Relaxed surfaces of C3Hf2Zr2Pb2 (P-3m1)

Miller indices refer to the conventional cell with roughly a = 3.3 Å, c = 15.7 Å. A slab's termination, or an adsorbate's site, needn't be the most stable one. Unless it was free, the lattice is the bulk crystal's, which may come from another functional.

A (0001) slab (3 C, 2 Hf, 2 Pb and 2 Zr atoms), relaxed in RPBE:
9
Lattice="3.3717 0 0 -1.6858 2.9199 0 0 0 28.2471" pbc="T T F"
Pb 1.686 0.973 7.447
Zr 0 0 10.227
C 0 1.947 11.392
Hf 1.686 0.973 12.833
C 0 0 14.124
Hf 0 1.947 15.414
C 1.686 0.973 16.855
Zr 0 0 18.021
Pb 0 1.947 20.8

A (0001) slab with O added as an adsorbate (12 C, 8 Hf, 1 O, 8 Pb and 8 Zr atoms), relaxed in RPBE with the first 20 atoms held:
37
Lattice="6.7433 0 0 -3.3717 5.8399 0 0 0 28.2471" pbc="T T F"
Pb 1.686 0.973 6.197
Pb 5.057 0.973 6.197
Pb 0 3.893 6.197
Pb 3.372 3.893 6.197
Zr 0 0 8.977
Zr 3.372 0 8.977
Zr -1.686 2.92 8.977
Zr 1.686 2.92 8.977
C 0 1.947 10.142
C 3.372 1.947 10.142
C -1.686 4.867 10.142
C 1.686 4.867 10.142
Hf 1.686 0.973 11.583
Hf 5.057 0.973 11.583
Hf 0 3.893 11.583
Hf 3.372 3.893 11.583
C 0 0 12.874
C 3.372 0 12.874
C -1.686 2.92 12.874
C 1.686 2.92 12.874
Hf 0.001 1.946 14.165
Hf 3.37 1.947 14.168
Hf -1.687 4.868 14.168
Hf 1.689 4.865 14.166
C 1.687 0.973 15.605
C 5.06 0.983 15.599
C -0.007 3.886 15.599
C 3.374 3.892 15.625
Zr 0.014 5.832 16.75
Zr -0.005 0.022 16.781
Zr -1.68 2.917 16.769
Zr 1.665 2.914 16.781
Pb 3.423 1.928 19.367
Pb -1.644 4.831 19.367
Pb 1.766 4.82 19.456
Pb 0.081 1.9 20.086
O 2.138 0.712 20.728

A (0001) slab with O added as an adsorbate (12 C, 8 Hf, 1 O, 8 Pb and 8 Zr atoms), relaxed in RPBE with the first 20 atoms held:
37
Lattice="6.7433 0 0 -3.3717 5.8399 0 0 0 28.2471" pbc="T T F"
Pb 1.686 0.973 6.197
Pb 5.057 0.973 6.197
Pb 0 3.893 6.197
Pb 3.372 3.893 6.197
Zr 0 0 8.977
Zr 3.372 0 8.977
Zr -1.686 2.92 8.977
Zr 1.686 2.92 8.977
C 0 1.947 10.142
C 3.372 1.947 10.142
C -1.686 4.867 10.142
C 1.686 4.867 10.142
Hf 1.686 0.973 11.583
Hf 5.057 0.973 11.583
Hf 0 3.893 11.583
Hf 3.372 3.893 11.583
C 0 0 12.874
C 3.372 0 12.874
C -1.686 2.92 12.874
C 1.686 2.92 12.874
Hf 0.002 1.948 14.169
Hf 3.371 1.946 14.167
Hf -1.684 4.867 14.169
Hf 1.684 4.866 14.167
C 1.684 0.972 15.614
C 5.06 0.972 15.595
C -0.002 3.892 15.616
C 3.372 3.896 15.595
Zr 3.385 0.015 16.78
Zr 1.705 2.924 16.78
Zr 5.051 2.916 16.76
Zr 3.356 5.831 16.767
Pb 0.101 2.085 19.395
Pb -1.516 4.885 19.395
Pb 3.476 2.007 19.524
Pb 1.718 4.885 19.958
O 0.336 0.194 20.565

A (0001) slab with O added as an adsorbate (12 C, 8 Hf, 1 O, 8 Pb and 8 Zr atoms), relaxed in RPBE with the first 20 atoms held:
37
Lattice="6.7433 0 0 -3.3717 5.8399 0 0 0 28.2471" pbc="T T F"
Pb 1.686 0.973 6.197
Pb 5.057 0.973 6.197
Pb 0 3.893 6.197
Pb 3.372 3.893 6.197
Zr 0 0 8.977
Zr 3.372 0 8.977
Zr -1.686 2.92 8.977
Zr 1.686 2.92 8.977
C 0 1.947 10.142
C 3.372 1.947 10.142
C -1.686 4.867 10.142
C 1.686 4.867 10.142
Hf 1.686 0.973 11.583
Hf 5.057 0.973 11.583
Hf 0 3.893 11.583
Hf 3.372 3.893 11.583
C 0 0 12.874
C 3.372 0 12.874
C -1.686 2.92 12.874
C 1.686 2.92 12.874
Hf 3.372 1.942 14.17
Hf 0 1.954 14.168
Hf -1.685 4.865 14.165
Hf 1.685 4.865 14.165
C 1.686 0.971 15.62
C 5.057 0.971 15.62
C 0 3.89 15.597
C 3.372 3.903 15.594
Zr 1.698 2.934 16.765
Zr 5.046 2.934 16.765
Zr 0 5.815 16.782
Zr 3.372 5.832 16.766
Pb 0 1.812 19.291
Pb 3.372 1.851 19.42
Pb -1.679 4.751 19.858
Pb 1.679 4.751 19.858
O 0 3.367 20.793

A (0001) slab (12 C, 8 Hf, 8 Pb and 8 Zr atoms), relaxed in RPBE with the first 20 atoms held:
36
Lattice="6.7433 0 0 -3.3717 5.8399 0 0 0 28.2471" pbc="T T F"
Pb 1.686 0.973 6.197
Pb 5.057 0.973 6.197
Pb 0 3.893 6.197
Pb 3.372 3.893 6.197
Zr 0 0 8.977
Zr 3.372 0 8.977
Zr -1.686 2.92 8.977
Zr 1.686 2.92 8.977
C 0 1.947 10.142
C 3.372 1.947 10.142
C -1.686 4.867 10.142
C 1.686 4.867 10.142
Hf 1.686 0.973 11.583
Hf 5.057 0.973 11.583
Hf 0 3.893 11.583
Hf 3.372 3.893 11.583
C 0 0 12.874
C 3.372 0 12.874
C -1.686 2.92 12.874
C 1.686 2.92 12.874
Hf 0 1.946 14.168
Hf 3.372 1.947 14.169
Hf -1.686 4.866 14.168
Hf 1.686 4.867 14.167
C 1.686 0.973 15.608
C 5.057 0.973 15.607
C 0 3.893 15.607
C 3.372 3.893 15.607
Zr 6.742 0 16.777
Zr 1.685 2.92 16.777
Zr 5.057 2.92 16.778
Zr 0 5.839 16.777
Pb 0.002 1.946 19.548
Pb 3.37 1.946 19.545
Pb -1.685 4.868 19.548
Pb 1.687 4.867 19.546
